Relaxed point defects in Y2O3 (Pnma)

Each is one defect in a periodic cell, named by the atoms that it adds and removes. Nearby atoms may have rearranged, and its site needn't be the most stable one. Unless it was free, the lattice is the bulk crystal's, which may come from another functional.

One interstitial Se atom (O72SeY48, charge -2), loosely relaxed in r2SCAN:
121
Lattice="5.9752 -9.9441 0 5.9752 9.9441 0 0 0 12.9259" pbc="T T T"
Y 10.551 -0.727 0.508
Y 4.674 5.659 0.541
Y 4.483 -7.418 0.582
Y 4.465 -4.138 0.62
Y 4.436 -0.836 0.581
Y 4.46 2.436 0.572
O 6.845 -7.495 0.697
O 6.74 -4.298 0.718
O 0.87 -0.848 0.702
O 6.837 2.547 0.701
O 6.9 5.775 0.725
O 6.727 -0.734 0.783
O 3.127 0.797 1.183
O 9.158 0.875 1.216
O 3.125 -2.49 1.287
O 9.162 4.163 1.297
O 3.249 4.109 1.352
Se 8.987 -2.575 1.597
Y 7.19 -5.886 2.343
Y 1.127 0.76 2.444
Y 7.106 0.949 2.392
Y 7.148 4.18 2.512
Y 7.068 7.449 2.465
O 5.295 -7.362 2.78
O 5.118 -0.833 2.834
O 11.263 -0.723 2.774
O 5.278 2.403 2.759
O 5.346 5.761 2.788
O 5.22 -4.049 2.866
Y 6.761 -2.329 2.919
O 2.324 2.148 3.511
O 8.283 2.604 3.536
O 2.212 -0.884 3.556
O 8.225 5.846 3.562
O 8.184 -0.247 3.719
Y 4.142 -5.758 3.92
Y 4.107 0.819 3.921
Y 10.081 0.906 3.874
Y 4.202 4.097 3.888
Y 3.896 -2.469 3.962
Y 10.218 -2.428 4.042
O 8.109 -5.336 4.149
O 8.155 -2.649 4.466
O 6.26 4.112 4.967
O 6.125 -9.024 5.095
O 6.245 7.498 5.066
O 5.82 -2.419 5.19
O 6.039 0.813 5.221
O 5.868 -5.784 5.335
Y 7.488 -7.3 5.567
O 9.751 2.454 5.635
O 3.885 2.551 5.612
O 3.695 -4.127 5.663
O 3.704 -0.768 5.656
O 9.915 -0.807 5.676
Y 7.451 2.437 5.728
O 4.062 5.802 5.674
Y 7.37 -4.121 5.822
Y 7.493 -0.879 5.756
Y 1.423 -0.736 5.796
Y 7.399 5.796 5.798
Y 4.511 -5.793 7.112
Y 4.52 -2.462 7.095
Y 4.572 0.852 7.076
Y 10.55 0.855 7.086
Y 4.543 4.159 7.108
Y 4.576 7.465 7.14
O 2.154 0.962 7.208
O 8.144 -5.778 7.258
O 2.15 -2.454 7.286
O 8.151 -2.484 7.331
O 8.155 0.804 7.262
O 8.103 4.109 7.259
O 5.775 -4.119 7.922
O 5.781 -0.825 7.931
O 5.807 2.497 7.917
O 5.841 5.807 7.932
O 5.859 9.138 7.88
O 5.725 -7.431 8.002
Y 1.89 2.491 8.887
Y 7.901 -4.124 9.017
Y 1.956 -0.825 8.992
Y 7.909 -0.819 8.982
Y 7.894 2.493 8.969
Y 7.912 5.814 9.002
O 3.726 -5.774 9.292
O 3.757 -2.48 9.291
O 9.785 -2.469 9.283
O 3.755 0.82 9.252
O 9.748 0.792 9.272
O 3.772 4.163 9.261
O 6.765 -5.793 10.034
O 0.823 0.824 10.028
O 6.786 0.831 10.042
O 6.783 4.153 10.05
O 6.758 -2.461 10.063
O 6.783 7.483 10.057
Y 4.919 -7.449 10.273
Y 4.91 -4.141 10.297
Y 4.937 -0.819 10.279
Y 10.928 -0.818 10.277
Y 4.914 2.477 10.274
Y 4.93 5.804 10.286
O 2.872 -4.135 11.447
O 8.779 -4.13 11.397
O 2.887 -0.84 11.445
O 8.845 2.473 11.44
O 8.847 -0.858 11.508
O 2.898 2.498 11.471
O 5.144 -5.812 12.013
O 5.182 0.827 12.016
O 11.19 0.858 12.012
O 5.193 4.103 12.011
Y 7.549 -5.805 12.134
O 5.164 -2.499 12.074
O 5.209 7.413 12.077
Y 1.622 -2.487 12.198
Y 7.46 -2.495 12.232
Y 1.636 0.832 12.174
Y 7.578 0.82 12.192
Y 7.608 4.13 12.18

One interstitial Se atom (O72SeY48), loosely relaxed in r2SCAN:
121
Lattice="5.9752 -9.9441 0 5.9752 9.9441 0 0 0 12.9259" pbc="T T T"
Y 4.421 -4.167 0.592
Y 10.47 -0.904 0.619
Y 4.466 -0.848 0.63
Y 4.371 2.478 0.574
Y 10.365 2.457 0.648
Y 4.455 5.747 0.585
O 6.758 -4.235 0.726
O 0.873 -0.869 0.715
O 6.743 -0.906 0.671
O 6.778 -7.543 0.766
O 6.76 2.52 0.809
O 6.833 5.801 0.77
O 9.051 -2.617 1.073
O 3.082 4.114 1.212
O 3.143 -2.489 1.288
O 3.132 0.803 1.332
O 9.055 0.747 1.446
O 9.115 4.153 1.382
Y 7.103 -2.727 2.355
Y 7.179 7.506 2.447
Y 7.054 -5.949 2.462
Y 1.148 0.77 2.488
Y 6.822 1.16 2.588
Y 7.064 4.287 2.551
O 5.217 -7.367 2.818
O 5.223 -4.066 2.818
O 5.207 -0.765 2.832
O 11.436 -0.84 2.813
O 5.1 2.549 2.804
O 5.23 5.799 2.792
Se 8.589 -0.652 3.029
O 8.195 -4.483 3.527
O 2.297 -0.838 3.609
O 2.231 2.431 3.593
O 8.165 2.65 3.628
O 8.218 5.877 3.611
Y 4.071 -5.677 3.895
Y 4.016 0.846 3.93
Y 4.042 4.157 3.904
Y 10.322 -2.507 4.031
Y 4.139 -2.406 3.953
Y 10.316 1.033 4.107
O 8.13 -2.078 4.282
O 6.168 0.877 4.977
O 6.267 -9.064 5.063
O 6.083 -5.746 5.116
O 6.132 4.19 5.07
O 6.175 7.501 5.218
O 5.889 -2.47 5.355
Y 7.466 -4.025 5.647
O 3.813 2.524 5.647
O 3.873 5.845 5.624
O 3.768 -4.153 5.662
O 3.796 -0.727 5.673
O 9.884 -0.686 5.708
O 9.812 2.515 5.678
Y 7.433 -7.363 5.829
Y 1.497 -0.782 5.847
Y 7.427 2.526 5.8
Y 7.447 5.822 5.834
Y 7.345 -0.813 5.925
Y 4.574 -5.768 7.116
Y 4.524 0.871 7.145
Y 4.553 4.183 7.096
O 8.142 -5.671 7.218
Y 4.531 -2.471 7.156
Y 10.529 0.861 7.228
Y 4.556 7.506 7.16
O 2.176 -2.452 7.3
O 8.148 -2.466 7.293
O 2.168 0.883 7.303
O 8.135 0.873 7.303
O 8.137 4.168 7.286
O 5.885 -7.423 7.818
O 5.836 2.51 7.839
O 5.832 -0.783 7.868
O 5.809 5.822 7.915
O 5.826 9.148 7.95
O 5.732 -4.126 8.016
Y 7.862 -4.133 8.967
Y 1.914 2.496 9.029
Y 7.891 2.497 8.996
Y 7.895 5.798 9.038
Y 1.933 -0.822 9.056
Y 7.907 -0.807 9.073
O 3.762 4.1 9.249
O 3.751 -5.861 9.304
O 3.744 -2.475 9.331
O 9.748 -2.464 9.293
O 3.775 0.824 9.291
O 9.738 0.852 9.328
O 6.743 -2.45 10.045
O 6.734 -5.821 10.066
O 0.759 0.862 10.096
O 6.756 0.86 10.091
O 6.764 4.128 10.072
O 6.761 7.458 10.068
Y 4.907 -4.152 10.313
Y 10.891 -0.835 10.348
Y 4.92 2.477 10.324
Y 4.889 5.784 10.301
Y 4.89 -7.451 10.404
Y 4.909 -0.842 10.351
O 8.792 -4.188 11.374
O 2.834 -0.828 11.437
O 8.791 -0.824 11.438
O 2.837 -4.188 11.465
O 2.855 2.463 11.486
O 8.84 2.45 11.632
O 5.14 -5.867 12.106
O 5.13 -2.539 12.052
O 5.143 0.826 12.089
O 11.096 0.756 12.137
O 5.161 4.13 12.054
O 5.17 7.435 12.071
Y 7.54 -5.825 12.211
Y 1.596 -2.507 12.196
Y 7.556 -2.515 12.172
Y 1.564 0.804 12.229
Y 7.53 4.124 12.247
Y 7.493 0.785 12.276

One interstitial Se atom (O72SeY48, charge +2), loosely relaxed in r2SCAN:
121
Lattice="5.9752 -9.9441 0 5.9752 9.9441 0 0 0 12.9259" pbc="T T T"
Se 6.585 -2.47 0.361
O 6.677 -4.426 0.749
Y 10.447 -0.779 0.698
O 6.672 -0.555 0.735
Y 4.443 2.494 0.659
Y 10.419 2.476 0.661
Y 4.472 5.747 0.699
O 6.807 -7.475 0.824
Y 4.256 -4.208 0.759
O 0.811 -0.853 0.817
Y 4.239 -0.766 0.761
O 6.81 2.496 0.822
O 6.783 5.823 0.818
O 9.002 -2.486 1.1
O 9.069 4.09 1.449
O 3.082 -2.49 1.471
O 9.149 0.821 1.455
O 3.092 0.883 1.456
O 3.174 4.147 1.452
Y 7.06 -5.832 2.556
Y 1.074 0.841 2.611
Y 7.06 0.854 2.562
Y 7.051 4.128 2.609
Y 7.007 7.456 2.567
O 5.212 -7.453 2.844
O 5.214 2.478 2.843
O 5.167 -4.136 2.884
O 11.156 -0.871 2.851
O 5.169 -0.839 2.877
O 5.181 5.84 2.851
Y 6.937 -2.496 2.975
O 2.188 -0.845 3.648
O 2.213 2.489 3.645
O 8.188 2.479 3.644
O 8.163 5.813 3.648
O 8.197 -4.149 3.662
O 8.195 -0.835 3.659
Y 4.081 -5.813 3.947
Y 3.956 -2.487 3.931
Y 4.081 0.839 3.945
Y 10.03 0.834 3.898
Y 4.058 4.134 3.896
Y 10.078 -2.487 4.016
O 6.133 -9.125 5.042
O 6.132 4.148 5.045
O 6.123 -5.792 5.087
O 6.146 -2.489 5.094
O 6.127 0.817 5.078
O 6.102 7.457 5.152
O 3.807 -4.126 5.666
O 3.808 -0.845 5.663
O 9.8 -0.832 5.674
O 3.816 2.471 5.651
O 9.79 2.497 5.651
O 3.825 5.801 5.676
Y 7.402 -7.46 5.82
Y 1.436 -0.826 5.835
Y 7.404 2.485 5.82
Y 7.411 5.794 5.834
Y 7.434 -4.171 5.868
Y 7.434 -0.804 5.864
Y 4.563 -5.796 7.119
Y 4.564 -2.485 7.13
Y 4.561 0.819 7.12
Y 10.53 0.851 7.089
Y 4.558 4.117 7.089
Y 4.545 7.457 7.172
O 8.148 -5.81 7.272
O 2.176 -2.487 7.323
O 8.179 -2.488 7.315
O 2.166 0.813 7.289
O 8.147 0.833 7.27
O 8.143 4.156 7.29
O 5.867 -7.449 7.821
O 5.869 -4.136 7.844
O 5.87 -0.837 7.843
O 5.867 2.473 7.817
O 5.801 5.797 7.937
O 5.8 9.117 7.938
Y 7.874 -4.215 8.984
Y 1.975 -0.846 9.027
Y 7.874 -0.761 8.983
Y 1.911 2.447 9.012
Y 7.885 2.522 9.011
Y 7.949 5.814 9.03
O 9.774 0.928 9.22
O 3.799 4.044 9.22
O 3.782 -5.729 9.3
O 3.814 -2.487 9.35
O 3.779 0.757 9.3
O 9.691 -2.489 9.438
O 6.709 -5.832 10.062
O 0.806 0.8 10.091
O 6.707 0.858 10.062
O 6.783 4.169 10.092
O 6.787 7.458 10.12
O 6.818 -2.488 10.173
Y 10.978 -0.716 10.251
Y 5.008 5.685 10.251
Y 4.87 -7.418 10.369
Y 4.934 -4.169 10.411
Y 4.93 -0.804 10.411
Y 4.867 2.445 10.369
O 8.937 -4.5 11.303
O 8.934 -0.474 11.303
O 2.823 2.44 11.49
O 8.795 2.531 11.483
O 2.879 -4.113 11.614
O 2.874 -0.859 11.614
Y 8.625 -2.487 11.651
O 5.087 -5.827 12.091
O 5.087 0.85 12.092
O 11.166 0.851 12.123
O 5.194 4.117 12.123
O 4.987 7.456 12.053
Y 7.493 -5.87 12.205
Y 7.494 0.898 12.2
Y 1.518 -2.489 12.267
O 5.063 -2.481 12.255
Y 1.543 0.826 12.284
Y 7.523 4.148 12.286

One interstitial Se atom (O72SeY48, charge +4), loosely relaxed in r2SCAN:
121
Lattice="5.9752 -9.9441 0 5.9752 9.9441 0 0 0 12.9259" pbc="T T T"
Y 10.857 -0.827 0.292
Y 4.416 -4.15 0.631
Y 4.417 2.494 0.631
Y 10.413 2.534 0.619
Y 4.438 5.751 0.618
O 1.003 -0.828 0.749
Y 4.259 -0.83 0.706
O 6.799 -7.48 0.804
O 6.748 -4.193 0.839
O 6.749 2.532 0.84
O 6.799 5.821 0.803
O 7.102 -0.83 1.042
O 3.104 -2.531 1.413
O 3.105 0.873 1.414
O 3.127 4.141 1.383
O 9.102 4.145 1.383
O 8.885 -2.684 1.581
Se 8.754 -0.833 1.614
O 8.892 1.023 1.578
Y 7.058 -5.9 2.548
Y 1.071 0.826 2.513
Y 7.058 4.243 2.548
Y 7.043 7.461 2.513
Y 6.823 -2.76 2.742
O 11.111 -0.831 2.674
Y 6.827 1.1 2.74
O 5.191 -7.453 2.819
O 5.161 -0.831 2.789
O 5.191 5.795 2.818
O 5.124 -4.161 2.853
O 5.126 2.501 2.852
O 8.296 -0.83 3.307
O 2.175 -0.83 3.623
O 2.181 2.428 3.642
O 8.155 5.859 3.642
O 8.145 -4.259 3.684
O 8.146 2.6 3.682
Y 4.041 -5.778 3.926
Y 3.966 -2.47 3.926
Y 3.969 0.811 3.927
Y 4.042 4.119 3.925
Y 10.104 -2.572 3.977
Y 10.103 0.911 3.976
O 6.205 0.825 4.95
O 6.204 -2.484 4.951
O 6.072 -9.14 5.088
O 6.073 -5.822 5.109
O 6.073 4.162 5.107
O 6.072 7.481 5.09
O 3.809 -4.107 5.646
O 3.822 -0.829 5.629
O 9.655 -0.83 5.552
O 3.81 2.448 5.646
O 9.773 2.473 5.655
O 3.798 5.812 5.655
Y 7.382 -7.468 5.819
Y 1.416 -0.829 5.827
Y 7.399 2.522 5.85
Y 7.382 5.808 5.819
Y 7.398 -4.181 5.851
Y 7.345 -0.829 5.905
Y 4.542 -5.798 7.108
Y 4.52 -2.491 7.135
Y 4.519 0.831 7.136
Y 10.475 0.833 7.121
Y 4.542 4.14 7.109
Y 4.501 7.45 7.122
O 8.132 -5.827 7.276
O 2.154 -2.473 7.277
O 8.127 -2.501 7.294
O 2.153 0.813 7.277
O 8.126 0.842 7.294
O 8.132 4.166 7.276
O 5.884 -0.83 7.751
O 5.788 -7.476 7.892
O 5.818 -4.139 7.878
O 5.817 2.48 7.878
O 5.789 5.817 7.893
O 5.765 9.114 7.889
Y 7.88 -4.158 9.024
Y 1.991 -0.83 9.008
Y 7.866 -0.83 9.002
Y 1.904 2.489 8.996
Y 7.878 2.498 9.025
Y 7.88 5.795 8.996
O 3.755 -5.802 9.295
O 3.788 -2.467 9.306
O 9.715 -2.463 9.315
O 3.787 0.809 9.307
O 9.715 0.805 9.315
O 3.755 4.142 9.295
O 6.754 -5.807 10.093
O 6.754 -2.475 10.106
Y 10.965 -0.83 10.137
O 0.822 0.806 10.055
O 6.754 0.815 10.107
O 6.754 4.148 10.094
O 6.796 7.478 10.056
Y 4.914 -7.446 10.322
Y 4.895 -4.167 10.33
Y 4.896 2.507 10.332
Y 4.912 5.786 10.322
Y 4.918 -0.829 10.441
O 2.905 -4.161 11.534
O 2.895 -0.83 11.528
O 2.907 2.503 11.535
O 8.826 -4.143 11.559
O 8.826 2.485 11.559
O 8.866 -0.83 11.804
O 5.157 -5.818 12.105
O 11.21 0.9 12.055
O 5.158 4.161 12.105
O 5.234 7.388 12.056
Y 7.514 -2.561 12.226
Y 1.644 -2.523 12.2
O 5.216 -2.403 12.217
O 5.216 0.743 12.218
Y 1.645 0.865 12.198
Y 7.515 0.903 12.227
Y 7.528 -5.817 12.278
Y 7.528 4.156 12.278

One interstitial Se atom (O72SeY48, charge +6), loosely relaxed in r2SCAN:
121
Lattice="5.9752 -9.9441 0 5.9752 9.9441 0 0 0 12.9259" pbc="T T T"
Y 11.02 -0.83 0.359
Y 4.485 -7.395 0.571
Y 4.411 -4.162 0.641
Y 4.41 2.502 0.642
Y 4.485 5.735 0.57
Y 4.2 -0.829 0.733
O 6.818 -7.479 0.782
O 1.121 -0.83 0.783
O 6.817 5.82 0.783
O 6.782 -4.146 0.852
O 6.781 2.488 0.851
O 6.93 -0.831 1.112
O 3.119 -2.565 1.448
O 3.118 0.906 1.45
O 9.105 4.109 1.368
O 3.13 4.175 1.368
O 8.965 -2.506 1.529
Se 8.595 -0.829 1.515
O 8.962 0.848 1.53
Y 7.073 -5.876 2.544
Y 1.089 0.866 2.526
Y 7.073 4.216 2.544
Y 7.067 7.418 2.527
O 10.941 -0.828 2.579
O 5.188 -7.482 2.783
O 5.129 -4.168 2.848
Y 6.76 -2.729 2.801
O 5.096 -0.83 2.838
Y 6.758 1.069 2.801
O 5.129 2.51 2.848
O 5.188 5.824 2.783
O 8.257 -0.829 3.256
O 8.164 -4.182 3.643
O 2.134 -0.829 3.624
O 2.184 2.458 3.638
O 8.164 2.522 3.644
O 8.16 5.826 3.639
Y 4.063 -5.791 3.914
Y 3.925 -2.472 3.941
Y 3.925 0.814 3.939
Y 4.064 4.133 3.914
Y 10.075 -2.571 3.976
Y 10.076 0.913 3.975
O 6.174 -2.491 4.968
O 6.174 0.832 4.969
O 6.063 -9.139 5.055
O 6.1 -5.813 5.068
O 6.099 4.154 5.068
O 6.062 7.48 5.056
O 9.637 -0.829 5.531
O 3.809 -4.121 5.638
O 3.794 -0.829 5.628
O 3.808 2.462 5.637
O 9.778 2.489 5.646
O 3.803 5.795 5.646
Y 7.381 -7.467 5.809
Y 7.411 -4.182 5.843
Y 1.396 -0.83 5.831
Y 7.411 2.524 5.844
Y 7.38 5.81 5.808
Y 7.329 -0.83 5.883
Y 4.535 -5.795 7.109
Y 4.524 -2.497 7.122
Y 4.525 0.839 7.122
Y 10.472 0.844 7.109
Y 4.535 4.133 7.109
Y 4.497 7.443 7.107
O 8.12 -5.823 7.271
O 2.156 -2.482 7.271
O 8.134 -2.509 7.28
O 2.156 0.823 7.27
O 8.134 0.849 7.279
O 8.12 4.166 7.271
O 5.896 -0.829 7.715
O 5.767 -7.481 7.908
O 5.817 -4.139 7.895
O 5.819 2.48 7.894
O 5.766 5.821 7.908
O 5.781 9.115 7.853
Y 7.861 -0.83 8.916
Y 7.872 -4.153 9.024
Y 2.054 -0.829 8.987
Y 1.905 2.494 8.975
Y 7.875 2.494 9.022
Y 7.878 5.791 8.976
O 3.747 -5.82 9.292
O 3.806 -2.46 9.3
O 9.711 -2.407 9.341
O 9.711 0.747 9.342
O 3.805 0.801 9.3
O 3.746 4.163 9.292
O 0.852 0.806 10.04
O 6.827 7.481 10.04
O 6.758 -5.803 10.092
O 6.789 -2.427 10.136
Y 11.089 -0.83 10.066
O 6.79 0.77 10.136
O 6.759 4.142 10.092
Y 4.915 -7.46 10.295
Y 4.887 -4.18 10.312
Y 4.885 2.52 10.311
Y 4.917 5.8 10.297
Y 4.935 -0.83 10.447
O 2.92 -4.175 11.526
O 2.91 -0.83 11.529
O 2.919 2.516 11.527
O 8.831 -4.112 11.578
O 8.83 2.453 11.579
O 11.22 0.855 12.039
O 5.244 7.429 12.038
O 5.18 -5.815 12.108
O 5.18 4.154 12.108
Y 1.679 -2.533 12.168
O 5.18 -2.417 12.224
O 5.18 0.758 12.223
Y 1.678 0.873 12.169
Y 7.551 -5.822 12.265
Y 7.419 -2.623 12.26
Y 7.419 0.963 12.261
Y 7.551 4.165 12.266
O 8.847 -0.829 12.574

One interstitial Se atom (O72SeY48, charge -1, atomic moments summing to 0.8 μB), loosely relaxed in r2SCAN:
121
Lattice="5.9752 -9.9441 0 5.9752 9.9441 0 0 0 12.9259" pbc="T T T"
Y 10.512 -0.747 0.469
Y 4.707 5.649 0.525
Y 4.486 -7.413 0.582
Y 4.438 -0.827 0.572
Y 4.46 2.432 0.569
O 6.847 -7.479 0.7
Y 4.453 -4.111 0.658
O 0.841 -0.841 0.705
O 6.843 2.554 0.704
O 6.909 5.768 0.729
O 6.903 -4.151 0.794
O 6.736 -0.714 0.764
O 3.117 0.797 1.179
O 9.167 0.859 1.228
O 3.111 -2.48 1.281
O 3.232 4.12 1.311
O 9.171 4.169 1.315
Se 8.9 -2.692 1.576
Y 7.206 -5.921 2.382
Y 7.092 0.945 2.391
Y 1.099 0.743 2.457
Y 7.155 4.17 2.518
Y 7.044 7.442 2.466
O 11.177 -0.826 2.735
O 5.288 -7.389 2.781
O 5.093 -0.829 2.825
O 5.267 2.402 2.757
O 5.33 5.764 2.779
O 5.217 -4.064 2.856
Y 6.728 -2.307 2.972
O 2.311 2.148 3.491
O 8.276 2.573 3.537
O 2.184 -0.891 3.556
O 8.214 5.844 3.564
O 8.16 -0.311 3.674
Y 4.137 -5.779 3.923
Y 4.094 0.812 3.915
Y 10.055 0.878 3.859
Y 4.22 4.084 3.908
Y 3.872 -2.475 3.96
Y 10.213 -2.47 4.069
O 8.125 -5.345 4.163
O 8.15 -2.675 4.484
O 6.132 -9.044 5.03
O 6.267 4.106 4.965
O 6.238 7.491 5.072
O 5.811 -2.415 5.176
O 6.047 0.806 5.203
O 5.869 -5.795 5.324
Y 7.488 -7.31 5.568
O 3.693 -0.77 5.648
O 9.749 2.442 5.628
O 3.883 2.542 5.608
O 3.694 -4.128 5.66
O 9.907 -0.81 5.664
Y 7.447 2.432 5.732
O 4.071 5.793 5.691
Y 7.362 -4.135 5.835
Y 7.493 -0.886 5.759
Y 1.415 -0.739 5.8
Y 7.4 5.79 5.805
Y 4.514 -5.791 7.115
Y 4.52 -2.461 7.094
Y 4.571 0.848 7.065
Y 10.544 0.857 7.078
Y 4.542 4.154 7.12
O 2.141 0.962 7.198
Y 4.576 7.466 7.155
O 8.145 -5.787 7.26
O 2.146 -2.457 7.287
O 8.153 -2.486 7.33
O 8.161 0.8 7.254
O 8.11 4.107 7.263
O 5.783 -4.119 7.912
O 5.786 -0.818 7.917
O 5.81 2.492 7.911
O 5.834 5.806 7.949
O 5.852 9.145 7.881
O 5.722 -7.433 8
Y 1.892 2.492 8.888
Y 7.898 -4.126 9.015
Y 1.959 -0.817 8.986
Y 7.913 -0.806 8.962
Y 7.901 2.502 8.959
Y 7.918 5.82 9.005
O 3.753 0.828 9.241
O 3.738 -5.771 9.309
O 3.758 -2.474 9.292
O 9.782 -2.45 9.285
O 9.752 0.816 9.272
O 3.772 4.167 9.264
O 6.754 -2.439 10.045
O 0.819 0.827 10.029
O 6.803 0.842 10.043
O 6.797 4.149 10.05
O 6.767 -5.799 10.05
O 6.779 7.494 10.059
Y 4.938 -7.441 10.275
Y 4.913 -4.128 10.316
Y 4.932 -0.804 10.266
Y 10.937 -0.8 10.251
Y 4.923 2.484 10.27
Y 4.934 5.814 10.266
O 8.776 -4.1 11.38
O 2.882 -4.126 11.458
O 2.892 -0.831 11.45
O 8.869 -0.834 11.525
O 2.901 2.503 11.469
O 8.902 2.492 11.485
O 5.181 0.839 12.007
O 11.194 0.844 12.027
O 5.196 4.107 12.004
Y 7.609 -5.792 12.144
O 5.226 -5.722 12.106
O 5.178 -2.505 12.082
O 5.201 7.4 12.088
Y 1.626 -2.478 12.2
Y 7.458 -2.439 12.169
Y 1.632 0.84 12.183
Y 7.581 0.85 12.196
Y 7.622 4.137 12.178

One interstitial Se atom (O72SeY48, charge +1, atomic moments summing to 0.8 μB), loosely relaxed in r2SCAN:
121
Lattice="5.9752 -9.9441 0 5.9752 9.9441 0 0 0 12.9259" pbc="T T T"
Y 4.399 -4.167 0.582
Y 10.57 -0.86 0.566
Y 4.449 -0.843 0.623
Y 4.373 2.49 0.578
Y 10.376 2.475 0.633
Y 4.44 5.77 0.596
O 6.734 -0.887 0.689
O 0.901 -0.844 0.707
O 6.794 -7.528 0.769
O 6.773 -4.186 0.757
O 6.761 2.515 0.812
O 6.812 5.811 0.774
O 3.093 4.135 1.249
O 3.126 -2.491 1.277
O 9.078 -2.475 1.309
O 9.071 0.707 1.383
O 3.15 0.807 1.355
O 9.101 4.147 1.368
Y 6.939 -2.706 2.427
Y 7.172 7.5 2.445
Y 7.048 -5.939 2.481
Y 1.164 0.778 2.481
Y 6.804 1.146 2.571
Y 7.056 4.275 2.554
O 5.214 -7.387 2.81
O 5.174 -4.094 2.818
O 5.205 -0.838 2.831
O 11.435 -0.837 2.802
O 5.098 2.528 2.804
O 5.223 5.777 2.793
Se 8.631 -0.66 2.869
O 8.167 -4.465 3.554
O 2.291 -0.846 3.615
O 2.228 2.428 3.604
O 8.17 2.605 3.604
O 8.203 5.87 3.612
Y 4.059 -5.713 3.899
Y 4.022 0.818 3.93
Y 4.028 4.136 3.896
Y 10.31 -2.545 4.015
Y 4.084 -2.437 3.976
Y 10.328 1 4.104
O 8.139 -2.005 4.16
O 6.223 0.834 4.915
O 6.25 -9.076 5.088
O 6.076 -5.767 5.118
O 6.137 4.17 5.056
O 6.156 7.498 5.214
O 5.916 -2.495 5.308
O 3.831 2.494 5.643
O 3.866 5.836 5.616
O 3.76 -4.157 5.661
Y 7.458 -4.059 5.662
O 3.806 -0.741 5.674
O 9.836 -0.682 5.67
O 9.806 2.506 5.665
Y 7.437 -7.382 5.83
Y 7.431 2.507 5.785
Y 7.429 5.81 5.839
Y 1.492 -0.794 5.852
Y 7.358 -0.834 5.93
Y 4.568 -5.774 7.114
Y 4.542 -2.479 7.147
Y 4.557 4.175 7.096
O 8.15 -5.698 7.221
Y 4.518 0.861 7.158
Y 10.52 0.861 7.218
Y 4.555 7.496 7.151
O 2.178 -2.455 7.298
O 8.156 -2.48 7.278
O 2.167 0.873 7.305
O 8.125 0.864 7.303
O 8.132 4.152 7.281
O 5.868 -7.426 7.843
O 5.84 -0.795 7.862
O 5.823 2.505 7.852
O 5.818 5.821 7.892
O 5.812 9.144 7.941
O 5.754 -4.13 7.993
Y 7.87 -4.13 8.956
Y 1.914 2.505 9.028
Y 7.884 2.501 8.993
Y 7.897 5.798 9.032
Y 1.938 -0.821 9.053
Y 7.907 -0.804 9.08
O 3.751 -5.842 9.303
O 3.753 -2.474 9.324
O 9.744 -2.475 9.296
O 3.775 0.833 9.297
O 9.737 0.854 9.324
O 3.758 4.136 9.267
O 6.755 -5.793 10.079
O 6.756 -2.462 10.061
O 0.773 0.861 10.084
O 6.756 0.857 10.091
O 6.757 4.136 10.078
O 6.756 7.456 10.073
Y 4.915 -4.145 10.309
Y 10.895 -0.829 10.317
Y 4.919 2.49 10.328
Y 4.895 5.793 10.319
Y 4.897 -7.442 10.385
Y 4.909 -0.832 10.351
O 2.843 -0.825 11.438
O 8.798 -0.826 11.446
O 2.85 -4.184 11.485
O 8.84 -4.141 11.514
O 2.863 2.491 11.494
O 8.847 2.457 11.624
O 5.155 -5.854 12.114
O 5.136 -2.526 12.058
O 5.14 0.837 12.088
O 11.124 0.789 12.114
O 5.164 4.155 12.082
O 5.163 7.452 12.092
Y 7.545 -5.803 12.233
Y 1.607 -2.504 12.196
Y 7.523 -2.486 12.194
Y 1.582 0.826 12.21
Y 7.501 0.796 12.265
Y 7.53 4.128 12.254
